Relaxed point defects in PbSnTe2 (R-3m)

Each is one defect in a periodic cell, named by the atoms that it adds and removes. Nearby atoms may have rearranged, and its site needn't be the most stable one. Unless it was free, the lattice is the bulk crystal's, which may come from another functional.

One interstitial H atom (HPb12Sn12Te24, charge +1), loosely relaxed in r2SCAN+rVV10:
49
Lattice="-9.0684 2.6178 -7.4061 -2.2671 -9.1624 -7.4061 -11.3355 1.3089 7.4061" pbc="T T T"
Pb -11.346 -6.518 -14.752
Sn -11.339 -3.942 -11.076
Te -11.325 -6.543 -9.272
Te -6.776 -6.53 -9.285
Te -13.594 -2.603 -9.272
Te -9.068 -2.607 -9.26
Pb -11.382 -1.095 -7.553
Pb -9.069 -5.26 -7.424
Pb -4.536 -5.282 -7.394
Pb -18.117 -5.23 -7.361
Pb -13.616 -5.24 -7.416
Pb -6.809 -1.421 -7.308
Te -11.294 -3.687 -5.62
Te -20.383 -3.909 -5.455
Te -15.842 -3.879 -5.473
Te -13.597 0.016 -5.47
Te -9.063 -0.003 -5.458
Te -4.531 -7.856 -5.441
Te -9.08 -7.842 -5.425
Te -6.785 -3.971 -5.426
H -11.377 -5.143 -4.552
Sn -15.888 -6.481 -3.74
Sn -18.158 -2.609 -3.683
Sn -13.613 -2.575 -3.661
Sn -4.554 -2.618 -3.7
Sn -15.867 1.268 -3.695
Sn -11.348 1.288 -3.677
Sn -6.827 1.307 -3.708
Sn -6.821 -6.582 -3.643
Sn -9.019 -2.578 -3.634
Sn -11.349 -6.865 -3.501
Te -13.58 -5.247 -1.883
Te -9.082 -5.238 -1.879
Te -11.319 -1.305 -1.861
Te -6.777 -1.279 -1.872
Te -2.251 -1.201 -1.916
Te -15.851 -1.31 -1.848
Te -18.136 2.525 -1.78
Te -13.594 2.602 -1.845
Pb -11.35 -3.937 0.003
Pb -6.832 -3.93 -0.012
Pb -13.614 -0.029 0.03
Pb -9.073 -0.003 0.025
Pb -4.536 0.036 0.033
Te -9.059 -2.61 1.948
Te -15.858 1.315 1.939
Te -13.594 -2.618 1.956
Te -11.288 1.328 1.972
Sn -11.368 -1.351 3.676

One interstitial H atom (HPb12Sn12Te24, charge -1), relaxed in r2SCAN+rVV10:
49
Lattice="-9.0684 2.6178 -7.4061 -2.2671 -9.1624 -7.4061 -11.3355 1.3089 7.4061" pbc="T T T"
Sn -11.304 -3.929 -11.144
Te -13.634 -2.673 -9.379
Te -6.782 -6.552 -9.298
Te -9.03 -2.607 -9.333
Te -11.309 -6.458 -9.221
Pb -11.408 -1.351 -7.527
Pb -18.146 -5.19 -7.436
Pb -9.031 -5.186 -7.386
Pb -4.602 -5.219 -7.427
Pb -15.872 -1.395 -7.407
Pb -13.57 -5.184 -7.335
Te -9.179 0.007 -5.859
Te -9.05 -7.854 -5.521
Te -4.439 -7.828 -5.462
Te -20.379 -3.966 -5.467
Te -15.86 -3.958 -5.471
Te -11.303 -3.88 -5.501
Te -6.755 -3.863 -5.484
Te -13.536 0.012 -5.468
Sn -15.933 -6.552 -3.709
Sn -11.327 -6.495 -3.73
Sn -6.808 -6.501 -3.731
Sn -18.156 -2.66 -3.71
Sn -13.564 -2.611 -3.702
Sn -4.496 -2.63 -3.747
Sn -15.828 1.319 -3.715
Sn -11.362 1.309 -3.712
Sn -9.056 -2.104 -3.565
Sn -7.251 1.004 -3.586
H -8.738 -0.207 -3.047
Te -13.589 -5.201 -1.949
Te -9.018 -5.2 -1.915
Te -15.831 -1.316 -1.936
Te -11.411 -1.312 -1.852
Te -2.208 -1.298 -1.939
Te -18.086 2.648 -1.944
Te -13.563 2.632 -1.929
Te -6.501 -1.407 -1.704
Pb -13.553 -7.777 -0.087
Pb -18.102 0.01 -0.071
Pb -11.327 -4.001 0.031
Pb -9.025 -0.008 0.013
Pb -4.413 0.036 0.044
Pb -13.687 0.063 0.057
Te -13.538 -2.613 1.902
Te -9.025 -2.633 1.893
Te -15.892 1.313 1.939
Te -11.277 1.311 1.894
Sn -11.321 -1.307 3.667

One interstitial H atom (HPb12Sn12Te24, atomic moments summing to 0.6 μB), loosely relaxed in r2SCAN+rVV10:
49
Lattice="-9.0684 2.6178 -7.4061 -2.2671 -9.1624 -7.4061 -11.3355 1.3089 7.4061" pbc="T T T"
Pb -11.32 -6.534 -14.767
Sn -11.349 -3.926 -11.087
Te -11.333 -6.533 -9.28
Te -6.797 -6.518 -9.285
Te -13.606 -2.596 -9.291
Te -9.073 -2.609 -9.296
Pb -11.344 -1.166 -7.464
Pb -4.539 -5.268 -7.396
Pb -18.132 -5.237 -7.37
Pb -13.591 -5.204 -7.391
Pb -9.101 -5.226 -7.389
Pb -6.827 -1.396 -7.34
Te -11.33 -3.612 -5.686
Te -4.533 -7.853 -5.454
Te -20.394 -3.911 -5.46
Te -15.839 -3.88 -5.466
Te -13.609 0.036 -5.466
Te -9.104 -7.842 -5.426
Te -6.784 -3.978 -5.429
Te -9.059 0.01 -5.446
H -11.17 -5.206 -4.339
Sn -15.888 -6.522 -3.699
Sn -6.824 -6.548 -3.666
Sn -18.135 -2.602 -3.677
Sn -13.593 -2.612 -3.704
Sn -9.055 -2.611 -3.671
Sn -4.537 -2.618 -3.689
Sn -15.872 1.292 -3.672
Sn -11.361 1.3 -3.684
Sn -6.816 1.309 -3.698
Sn -11.411 -6.869 -3.549
Te -13.58 -5.247 -1.896
Te -9.07 -5.241 -1.869
Te -15.857 -1.326 -1.869
Te -11.323 -1.303 -1.877
Te -6.801 -1.29 -1.892
Te -2.268 -1.192 -1.934
Te -13.604 2.614 -1.87
Te -18.112 2.439 -1.707
Pb -11.337 -3.942 -0.003
Pb -6.84 -3.948 -0.013
Pb -13.613 -0.003 0.013
Pb -9.073 -0.004 0.009
Pb -4.542 0.02 0.017
Te -9.071 -2.604 1.943
Te -15.859 1.316 1.945
Te -11.318 1.337 1.931
Te -13.587 -2.603 1.953
Sn -11.357 -1.336 3.701

One interstitial F atom (FPb24Sn24Te48, charge -1), loosely relaxed in r2SCAN+rVV10:
97
Lattice="4.5342 -13.0891 -7.4061 9.0684 -10.4713 7.4061 -11.3355 -11.7802 0" pbc="T T T"
Te -4.524 -23.564 -5.495
Te -2.252 -19.632 -5.469
Te 2.273 -19.627 -5.478
Te -0.022 -15.728 -5.515
Te 4.526 -15.722 -5.502
Te 2.249 -11.783 -5.512
Sn -4.52 -26.193 -3.728
Sn -0.029 -26.144 -3.666
Sn -2.277 -22.261 -3.67
Sn 2.282 -22.252 -3.696
Sn -6.804 -22.242 -3.738
Sn -4.533 -18.357 -3.686
Sn 0.026 -18.317 -3.671
Sn 4.522 -18.3 -3.665
Sn 9.046 -18.299 -3.667
Sn -2.24 -14.388 -3.68
Sn 2.243 -14.412 -3.736
Sn 0.02 -10.493 -3.672
Sn 2.278 -6.578 -3.675
Te 4.515 -13.1 -2.136
Te 0.017 -28.8 -1.915
Te -2.303 -24.868 -1.876
Te 6.802 -24.879 -1.929
Te 2.236 -24.847 -1.872
Te -4.559 -20.973 -1.885
Te -0.005 -20.938 -1.891
Te 4.511 -20.919 -1.873
Te 9.064 -20.921 -1.875
Te -6.794 -16.992 -1.925
Te -2.294 -17.042 -1.916
Te 2.281 -16.98 -1.87
Te 6.78 -16.99 -1.872
Te -4.505 -13.084 -1.907
Te 0.036 -13.097 -1.879
Te -2.252 -9.198 -1.876
Te 2.285 -9.193 -1.882
Te 0.024 -5.26 -1.874
Pb 0.01 -31.408 0.006
Pb 4.56 -31.415 0.025
Pb -2.224 -27.51 0.006
Pb 2.271 -27.471 0.023
Pb 6.806 -27.498 -0.018
Pb -0.034 -23.557 0.028
Pb 4.565 -23.58 0.001
Pb 9.061 -23.582 -0.019
Pb -2.296 -19.663 0.014
Pb -6.804 -19.571 -0.002
Pb 2.268 -19.608 0.02
Pb 6.783 -19.609 0.028
Pb -4.532 -15.696 0.006
Pb -0.058 -15.729 0.005
Pb -6.766 -11.779 0.025
Pb -2.24 -11.79 0.034
Pb 0.019 -7.882 0.028
Pb -4.526 -7.821 -0.007
Pb -2.284 -3.926 -0.025
Pb 2.276 -3.93 0.018
Pb 4.525 -15.502 0.092
Pb 2.437 -11.889 0.09
Pb 6.641 -11.879 0.098
F 4.558 -13.072 0.93
Te 2.271 -30.084 1.903
Te 0.014 -26.172 1.943
Te 4.545 -26.178 1.925
Te -2.308 -22.269 1.939
Te 2.27 -22.24 1.922
Te 6.809 -22.249 1.929
Te -4.539 -18.303 1.934
Te -0.014 -18.344 1.934
Te 4.53 -18.287 1.93
Te 9.08 -18.345 1.934
Te -6.777 -14.405 1.92
Te -2.292 -14.395 1.945
Te -4.523 -10.457 1.939
Te 0.027 -10.485 1.94
Te 2.251 -6.525 1.947
Te 2.071 -14.501 2.006
Te 6.995 -14.503 2.033
Te 4.538 -10.238 2.017
Sn 4.545 -13.074 3.46
Sn 2.297 -24.857 3.701
Sn -0.006 -20.965 3.706
Sn 4.542 -20.925 3.698
Sn 2.244 -17.057 3.744
Sn -2.267 -17.017 3.717
Sn -2.211 -24.872 3.763
Sn -4.516 -20.895 3.754
Sn 6.823 -17.06 3.752
Sn -0.052 -13.08 3.753
Sn 2.242 -9.133 3.755
Te 0.049 -23.55 5.537
Te 2.274 -19.665 5.521
Te -2.23 -19.62 5.53
Te -0.015 -15.717 5.522
Te 4.535 -15.707 5.47
Te 6.786 -11.787 5.478
Pb 9.057 -10.489 7.39

One interstitial Cl atom (ClPb12Sn12Te24, charge -1), relaxed in r2SCAN+rVV10:
49
Lattice="-9.0684 2.6178 -7.4061 -2.2671 -9.1624 -7.4061 -11.3355 1.3089 7.4061" pbc="T T T"
Sn -11.344 -3.965 -11.131
Te -11.433 -6.595 -9.34
Te -6.846 -6.518 -9.301
Te -9.074 -2.67 -9.304
Te -13.58 -2.608 -9.342
Pb -13.618 -5.251 -7.462
Pb -4.658 -5.268 -7.504
Pb -6.906 -1.417 -7.485
Pb -9.167 -5.289 -7.369
Pb -18.139 -5.216 -7.415
Pb -11.346 -1.333 -7.419
Te -20.493 -3.979 -5.563
Te -9.093 -7.872 -5.475
Te -4.532 -7.844 -5.501
Te -7.113 -4.093 -5.474
Te -15.826 -3.906 -5.53
Te -11.369 -3.944 -5.475
Te -13.612 0.001 -5.529
Te -9.059 -0.004 -5.497
Sn -18.161 -2.631 -3.837
Sn -6.846 -6.573 -3.708
Sn -15.873 -6.431 -3.651
Sn -9.121 -2.652 -3.715
Sn -13.658 -2.598 -3.743
Sn -4.369 -2.507 -3.684
Sn -15.883 1.26 -3.739
Sn -11.346 1.304 -3.702
Sn -6.831 1.321 -3.723
Sn -11.289 -6.529 -3.634
Te -16.046 -1.41 -2.25
Te -9.031 -5.221 -1.898
Te -11.378 -1.295 -1.873
Te -6.784 -1.295 -1.935
Te -2.257 -1.306 -1.89
Te -13.611 2.576 -1.872
Te -13.544 -5.148 -1.831
Te -18.036 2.62 -1.828
Pb -9.09 0.003 -0.052
Pb -13.586 -7.844 -0.014
Pb -11.314 -3.941 -0.005
Pb -6.756 -3.903 -0.047
Pb -4.557 0.003 -0.02
Pb -13.41 0.085 0.166
Cl -15.802 -1.27 0.881
Te -9.021 -2.582 1.875
Te -11.262 1.356 1.989
Te -13.27 -2.703 2.117
Te -15.779 1.637 2.131
Sn -11.236 -1.366 3.748

One interstitial Cl atom (ClPb12Sn12Te24, charge +1), relaxed in r2SCAN+rVV10:
49
Lattice="-9.0684 2.6178 -7.4061 -2.2671 -9.1624 -7.4061 -11.3355 1.3089 7.4061" pbc="T T T"
Sn -11.61 -4.041 -11.076
Te -12.795 -6.517 -9.326
Te -6.68 -6.503 -9.295
Te -13.635 -2.568 -9.276
Te -9.124 -2.61 -9.263
Cl -10.118 -6.652 -9.161
Pb -18.155 -5.216 -7.39
Pb -11.347 -1.31 -7.435
Pb -8.789 -5.088 -7.196
Pb -13.642 -4.912 -6.905
Te -13.835 -0.116 -5.669
Te -4.569 -7.875 -5.592
Te -9.051 -7.837 -5.497
Te -20.364 -3.953 -5.491
Te -8.971 0.014 -5.505
Te -11.212 -3.869 -5.438
Te -16.085 -3.835 -5.385
Te -6.619 -3.841 -5.435
Sn -11.528 1.012 -4.134
Sn -6.563 1.188 -3.908
Sn -15.953 1.285 -3.791
Sn -11.316 -6.56 -3.713
Sn -6.798 -6.566 -3.73
Sn -15.898 -6.549 -3.696
Sn -13.638 -2.611 -3.663
Sn -8.948 -2.616 -3.696
Sn -18.232 -2.582 -3.619
Sn -4.435 -2.604 -3.633
Te -9.087 -5.28 -1.976
Te -11.307 -1.378 -1.979
Te -13.453 2.568 -1.963
Te -13.563 -5.225 -1.931
Te -15.839 -1.277 -1.916
Te -6.793 -1.294 -1.942
Te -2.244 -1.273 -1.867
Te -18.122 2.632 -1.921
Pb -6.981 -3.916 -0.063
Pb -18.153 -0.008 -0.085
Pb -4.614 -0.003 -0.056
Pb -13.559 -7.84 -0.014
Pb -11.373 -3.981 -0.024
Pb -15.801 -3.926 -0.043
Pb -13.494 -0.084 -0.026
Pb -9.17 0.083 -0.039
Te -15.729 1.255 1.838
Te -9.096 -2.511 1.907
Te -13.543 -2.694 1.988
Te -11.34 1.349 1.952
Sn -11.361 -1.296 3.748

One interstitial Li atom (LiPb24Sn24Te48, charge +1), relaxed in r2SCAN+rVV10:
97
Lattice="4.5342 -13.0891 -7.4061 9.0684 -10.4713 7.4061 -11.3355 -11.7802 0" pbc="T T T"
Pb 4.53 -13.09 -7.39
Te -4.519 -23.557 -5.477
Te -2.259 -19.631 -5.476
Te 2.273 -19.644 -5.475
Te -0.012 -15.715 -5.493
Te 4.535 -15.712 -5.495
Te 2.254 -11.782 -5.49
Sn 0.035 -26.202 -3.7
Sn -2.246 -22.249 -3.7
Sn 2.289 -22.243 -3.672
Sn -4.542 -18.297 -3.716
Sn 0.016 -18.329 -3.687
Sn 4.538 -18.326 -3.696
Sn 9.061 -18.305 -3.69
Sn -2.267 -14.387 -3.699
Sn 2.233 -14.422 -3.732
Sn 6.802 -14.41 -3.715
Sn -0.012 -10.475 -3.69
Sn 4.522 -10.473 -3.72
Sn 2.282 -6.565 -3.68
Te 0.002 -28.798 -1.906
Te -2.247 -24.883 -1.929
Te 2.272 -24.874 -1.896
Te 6.774 -24.878 -1.894
Te -4.537 -20.926 -1.94
Te 0.01 -20.946 -1.896
Te 4.55 -20.94 -1.899
Te 9.056 -20.927 -1.89
Te -6.793 -17.015 -1.908
Te -2.273 -17.019 -1.916
Te 2.27 -17.016 -1.916
Te 6.806 -17.009 -1.901
Te -4.528 -13.079 -1.9
Te 0.004 -13.101 -1.913
Te 4.51 -13.102 -1.945
Te -2.265 -9.155 -1.902
Te 2.274 -9.174 -1.901
Te 0.017 -5.257 -1.885
Pb -4.55 -23.568 -0.229
Pb 4.571 -31.404 0.048
Pb 2.285 -27.503 -0.014
Pb 6.786 -27.499 0.02
Pb -0.018 -23.555 0.023
Pb 9.059 -23.565 0.006
Pb 4.502 -23.529 0.03
Pb -2.279 -19.652 0.005
Pb 2.27 -19.623 0.007
Pb 6.781 -19.603 0.042
Pb 11.32 -19.617 0.035
Pb -4.533 -15.682 -0.023
Pb -0.028 -15.738 -0.036
Pb 4.542 -15.689 0.013
Pb 9.067 -15.697 0.018
Pb -6.759 -11.755 0.048
Pb -2.244 -11.776 -0.004
Pb 2.279 -11.786 0.014
Pb -4.527 -7.884 0.036
Pb 0.007 -7.891 0.038
Pb 4.542 -7.867 0.01
Pb -2.271 -3.932 0.006
Pb 2.288 -3.944 0.033
Te 2.262 -30.102 1.92
Te 0.022 -26.185 1.932
Te 4.526 -26.166 1.915
Te -2.262 -22.247 1.909
Te 2.255 -22.24 1.929
Te 6.788 -22.238 1.927
Te -4.531 -18.301 1.924
Te -0.012 -18.332 1.919
Te 4.535 -18.307 1.93
Te 9.063 -18.312 1.939
Te -6.789 -14.394 1.923
Te -2.262 -14.402 1.907
Te 2.241 -14.415 1.924
Te 6.801 -14.396 1.902
Te -4.512 -10.473 1.936
Te 0.011 -10.48 1.932
Te 4.529 -10.474 1.906
Te 2.275 -6.554 1.927
Li 6.813 -11.774 2.834
Sn 2.293 -24.861 3.718
Sn -0.018 -20.942 3.711
Sn 4.535 -20.927 3.719
Sn 2.245 -17.051 3.714
Sn -2.26 -16.997 3.709
Sn 6.802 -16.996 3.715
Sn -0.03 -13.099 3.717
Sn 2.279 -9.172 3.709
Sn -2.063 -24.976 3.811
Sn -4.529 -20.715 3.805
Sn 4.335 -13.205 3.779
Te 0.024 -23.562 5.523
Te -2.264 -19.614 5.522
Te 2.264 -19.637 5.513
Te 0 -15.717 5.505
Te 4.514 -15.73 5.51
Te 6.798 -11.783 5.57

One interstitial Fe atom (FePb12Sn12Te24, charge +2, atomic moments summing to 3.6 μB), loosely relaxed in r2SCAN+rVV10:
49
Lattice="-9.0684 2.6178 -7.4061 -2.2671 -9.1624 -7.4061 -11.3355 1.3089 7.4061" pbc="T T T"
Sn -11.35 -3.93 -11.116
Te -6.835 -6.584 -9.372
Te -9.123 -2.643 -9.374
Te -11.368 -6.558 -9.34
Te -13.627 -2.628 -9.306
Pb -9.116 -5.276 -7.49
Pb -18.112 -5.199 -7.483
Pb -13.593 -5.25 -7.34
Pb -22.589 -5.19 -7.345
Pb -15.893 -1.318 -7.339
Pb -11.312 -1.307 -7.343
Fe -4.593 -2.591 -5.873
Te -6.807 -3.958 -5.57
Te -9.066 -7.859 -5.522
Te -4.533 -7.874 -5.524
Te -15.894 -3.951 -5.508
Te -20.393 -3.922 -5.508
Te -11.334 -3.926 -5.525
Te -13.62 -0.013 -5.52
Te -9.074 0.004 -5.522
Sn -15.834 -6.531 -3.703
Sn -11.279 -6.517 -3.735
Sn -6.756 -6.539 -3.699
Sn -18.128 -2.617 -3.692
Sn -13.581 -2.618 -3.713
Sn -9.038 -2.593 -3.715
Sn -15.86 1.328 -3.698
Sn -11.344 1.303 -3.744
Sn -6.839 1.319 -3.702
Sn -4.518 -2.575 -3.222
Te -13.583 -5.278 -1.986
Te -9.062 -5.238 -1.973
Te -11.3 -1.327 -1.986
Te -18.16 2.644 -1.981
Te -13.599 2.636 -1.976
Te -15.867 -1.311 -1.853
Te -6.831 -1.32 -1.895
Te -2.25 -1.301 -1.898
Pb -15.859 -4.077 -0.145
Pb -11.304 -3.913 -0.051
Pb -18.26 0.064 -0.142
Pb -13.461 0.057 -0.118
Pb -9.083 0.024 0.079
Pb -4.523 0.025 0.063
Te -13.623 -2.63 1.82
Te -15.881 1.322 1.844
Te -9.104 -2.634 1.897
Te -11.339 1.306 1.892
Sn -11.334 -1.299 3.687

One interstitial Fe atom (FePb12Sn12Te24, charge +4), relaxed in r2SCAN+rVV10:
49
Lattice="-9.0684 2.6178 -7.4061 -2.2671 -9.1624 -7.4061 -11.3355 1.3089 7.4061" pbc="T T T"
Sn -11.175 -3.903 -10.98
Te -11.296 -6.457 -9.378
Te -6.82 -6.532 -9.446
Te -9.098 -2.607 -9.367
Te -13.699 -2.653 -9.261
Pb -18.118 -5.19 -7.473
Pb -13.596 -5.309 -7.413
Pb -9.066 -5.269 -7.441
Pb -11.331 -1.277 -7.362
Te -9.135 -7.871 -5.574
Te -15.856 -3.896 -5.538
Te -11.309 -3.921 -5.525
Te -20.536 -3.836 -5.49
Te -9.083 0.021 -5.527
Te -13.615 0.051 -5.525
Te -4.507 -7.495 -5.393
Te -6.503 -4.038 -5.394
Fe -4.157 -4.945 -4.286
Sn -15.832 -6.492 -3.763
Sn -18.094 -2.566 -3.755
Sn -13.59 -2.586 -3.778
Sn -9.124 -2.648 -3.754
Sn -11.418 1.323 -3.752
Sn -6.814 1.326 -3.759
Sn -11.352 -6.574 -3.712
Sn -6.979 -6.616 -3.733
Sn -15.941 1.341 -3.713
Sn -4.449 -2.423 -3.574
Te -13.597 -5.263 -2.021
Te -15.917 -1.259 -2.019
Te -11.284 -1.253 -2.035
Te -6.7 -1.294 -1.98
Te -2.295 -1.301 -1.962
Te -9.119 -5.224 -1.903
Te -18.161 2.632 -1.86
Te -13.646 2.616 -1.902
Pb -15.911 -3.935 -0.243
Pb -11.375 -3.901 -0.073
Pb -13.622 0 -0.068
Pb -13.57 -7.796 0.023
Pb -6.877 -3.85 -0.013
Pb -18.1 0.03 0.03
Pb -9.126 -0.002 0.01
Pb -4.573 0.063 -0.019
Te -13.575 -2.571 1.815
Te -9.112 -2.577 1.871
Te -15.871 1.198 1.909
Te -11.333 1.273 1.866
Sn -11.388 -1.318 3.693

One interstitial Fe atom (FePb12Sn12Te24, atomic moments summing to 2.3 μB), relaxed in r2SCAN+rVV10:
49
Lattice="-9.0684 2.6178 -7.4061 -2.2671 -9.1624 -7.4061 -11.3355 1.3089 7.4061" pbc="T T T"
Sn -11.373 -3.939 -11.117
Te -6.824 -6.567 -9.341
Te -11.336 -6.545 -9.321
Te -13.592 -2.628 -9.303
Te -9.097 -2.629 -9.343
Pb -9.091 -5.253 -7.484
Pb -18.126 -5.222 -7.401
Pb -13.598 -5.201 -7.395
Pb -11.336 -1.296 -7.398
Te -9.037 -7.863 -5.5
Te -4.52 -7.869 -5.468
Te -6.849 -3.962 -5.481
Te -20.374 -3.91 -5.465
Te -15.868 -3.928 -5.489
Te -11.32 -3.897 -5.498
Te -13.591 0.004 -5.499
Te -9.075 0.018 -5.468
Sn -15.848 -6.576 -3.722
Sn -6.764 -6.575 -3.663
Sn -11.318 -6.53 -3.745
Sn -18.19 -2.647 -3.709
Sn -13.586 -2.62 -3.693
Sn -9.074 -2.57 -3.664
Sn -15.864 1.32 -3.695
Sn -11.367 1.291 -3.723
Sn -6.834 1.292 -3.705
Sn -4.46 -2.572 -3.64
Te -13.545 -5.26 -1.959
Te -18.122 2.679 -1.962
Te -9.054 -5.229 -1.898
Te -11.319 -1.324 -1.924
Te -6.805 -1.294 -1.893
Te -13.602 2.637 -1.921
Te -15.854 -1.302 -1.821
Te -2.167 -1.255 -1.848
Pb -15.85 -4.077 -0.108
Pb -18.266 0.097 -0.116
Pb -13.572 -7.836 -0.009
Pb -11.319 -3.927 0
Pb -6.827 -3.94 0
Pb -13.54 0.036 0.011
Pb -9.038 -0.01 0.006
Pb -4.527 -0.005 0.008
Fe -16.14 -1.45 1.019
Te -13.629 -2.578 1.877
Te -9.066 -2.619 1.919
Te -15.849 1.266 1.881
Te -11.276 1.344 1.935
Sn -11.349 -1.273 3.686

One interstitial Fe atom (FePb12Sn12Te24, charge -2), relaxed in r2SCAN+rVV10:
49
Lattice="-9.0684 2.6178 -7.4061 -2.2671 -9.1624 -7.4061 -11.3355 1.3089 7.4061" pbc="T T T"
Sn -11.351 -3.891 -11.12
Te -11.324 -6.535 -9.383
Te -6.813 -6.524 -9.304
Te -13.569 -2.661 -9.289
Te -9.057 -2.624 -9.307
Pb -18.148 -5.244 -7.424
Pb -13.621 -5.243 -7.449
Pb -9.019 -5.207 -7.418
Pb -11.353 -1.372 -7.417
Pb -15.851 -1.298 -7.344
Te -6.838 -3.947 -5.577
Te -9.093 -7.828 -5.459
Te -4.512 -7.817 -5.504
Te -11.325 -3.957 -5.458
Te -20.392 -3.917 -5.504
Te -15.845 -3.903 -5.539
Te -13.596 0.003 -5.491
Te -9.032 -0.001 -5.497
Sn -13.643 -2.669 -3.771
Sn -15.933 1.292 -3.768
Sn -15.819 -6.646 -3.665
Sn -11.323 -6.538 -3.663
Sn -6.799 -6.55 -3.749
Sn -18.165 -2.631 -3.735
Sn -9.075 -2.618 -3.741
Sn -4.472 -2.594 -3.705
Sn -11.279 1.343 -3.703
Sn -6.78 1.286 -3.706
Te -15.926 -1.339 -1.989
Te -11.284 -1.316 -1.952
Te -13.577 2.674 -1.951
Te -9.098 -5.256 -1.929
Te -13.559 -5.218 -1.862
Te -6.82 -1.259 -1.876
Te -18.097 2.649 -1.861
Te -2.303 -1.327 -1.691
Pb -13.637 -0.013 -0.121
Pb -9.083 -0.011 -0.05
Pb -13.576 -7.844 -0.008
Pb -15.882 -3.885 -0.018
Pb -11.345 -3.933 -0.03
Pb -18.111 -0.029 -0.019
Pb -4.6 0.02 -0.015
Te -9.027 -2.607 1.862
Te -13.618 -2.51 1.881
Te -15.787 1.241 1.887
Te -11.478 1.237 1.867
Fe -13.584 -0.015 3.178
Sn -11.379 -1.224 3.737

One interstitial Fe atom (FePb12Sn12Te24, charge -1, atomic moments summing to 1.7 μB), loosely relaxed in r2SCAN+rVV10:
49
Lattice="-9.0684 2.6178 -7.4061 -2.2671 -9.1624 -7.4061 -11.3355 1.3089 7.4061" pbc="T T T"
Sn -11.357 -3.92 -11.103
Te -11.333 -6.546 -9.369
Te -6.83 -6.524 -9.302
Te -13.573 -2.657 -9.286
Te -9.06 -2.636 -9.3
Pb -13.625 -5.238 -7.463
Pb -22.605 -5.217 -7.387
Pb -18.143 -5.218 -7.426
Pb -9.045 -5.219 -7.405
Pb -11.343 -1.374 -7.392
Pb -15.849 -1.293 -7.381
Te -6.846 -3.962 -5.565
Te -15.844 -3.881 -5.553
Te -9.106 -7.838 -5.462
Te -4.509 -7.827 -5.5
Te -20.382 -3.912 -5.496
Te -11.335 -3.941 -5.474
Te -13.601 0.004 -5.503
Te -9.031 -0.002 -5.498
Sn -13.639 -2.642 -3.761
Sn -15.904 1.288 -3.767
Sn -6.804 -6.56 -3.749
Sn -15.827 -6.516 -3.672
Sn -11.331 -6.536 -3.651
Sn -18.157 -2.632 -3.731
Sn -9.077 -2.621 -3.745
Sn -4.564 -2.627 -3.716
Sn -11.289 1.338 -3.713
Sn -6.801 1.304 -3.687
Te -15.915 -1.336 -1.973
Te -11.292 -1.317 -1.956
Te -9.087 -5.252 -1.934
Te -13.561 -5.215 -1.875
Te -6.821 -1.259 -1.876
Te -13.587 2.645 -1.944
Te -18.083 2.651 -1.863
Te -2.292 -1.284 -1.699
Pb -13.628 -0.028 -0.157
Pb -9.084 -0.019 -0.054
Pb -15.896 -3.911 -0.024
Pb -11.33 -3.932 -0.027
Pb -18.128 -0.036 -0.031
Pb -4.617 0.039 0.016
Te -13.622 -2.564 1.867
Te -9.036 -2.618 1.853
Te -15.815 1.248 1.898
Te -11.422 1.256 1.885
Fe -13.555 -0.02 3.141
Sn -11.279 -1.281 3.756

One interstitial Fe atom (FePb12Sn12Te24, charge +1, atomic moments summing to 2.9 μB), loosely relaxed in r2SCAN+rVV10:
49
Lattice="-9.0684 2.6178 -7.4061 -2.2671 -9.1624 -7.4061 -11.3355 1.3089 7.4061" pbc="T T T"
Sn -11.339 -3.935 -11.11
Te -6.854 -6.591 -9.384
Te -9.124 -2.642 -9.376
Te -11.363 -6.56 -9.343
Te -13.632 -2.637 -9.315
Pb -18.112 -5.211 -7.464
Pb -9.077 -5.245 -7.459
Pb -13.593 -5.256 -7.352
Pb -22.61 -5.2 -7.349
Pb -15.892 -1.321 -7.349
Pb -11.306 -1.304 -7.345
Te -6.819 -3.948 -5.59
Te -9.073 -7.864 -5.53
Te -4.542 -7.879 -5.521
Te -20.4 -3.923 -5.515
Te -15.893 -3.947 -5.516
Te -11.349 -3.921 -5.536
Te -13.623 -0.011 -5.524
Te -9.093 0.001 -5.525
Sn -15.845 -6.544 -3.704
Sn -11.316 -6.523 -3.72
Sn -6.771 -6.539 -3.697
Sn -18.144 -2.622 -3.706
Sn -13.566 -2.629 -3.713
Sn -9.036 -2.605 -3.701
Sn -15.86 1.338 -3.711
Sn -11.33 1.309 -3.727
Sn -6.829 1.321 -3.706
Sn -4.505 -2.6 -3.279
Te -13.585 -5.263 -1.961
Te -9.07 -5.237 -1.962
Te -11.299 -1.34 -1.99
Te -13.614 2.647 -1.976
Te -18.158 2.652 -1.973
Te -15.874 -1.315 -1.876
Te -6.829 -1.321 -1.913
Te -2.255 -1.299 -1.91
Pb -15.896 -4.007 -0.079
Pb -11.314 -3.917 -0.058
Pb -18.197 0.029 -0.079
Pb -13.521 0.024 -0.086
Pb -9.081 0.023 0.057
Pb -4.521 0.021 0.069
Fe -15.858 -1.268 1.47
Te -13.585 -2.647 1.831
Te -15.873 1.359 1.846
Te -9.095 -2.628 1.894
Te -11.334 1.309 1.897
Sn -11.308 -1.293 3.705
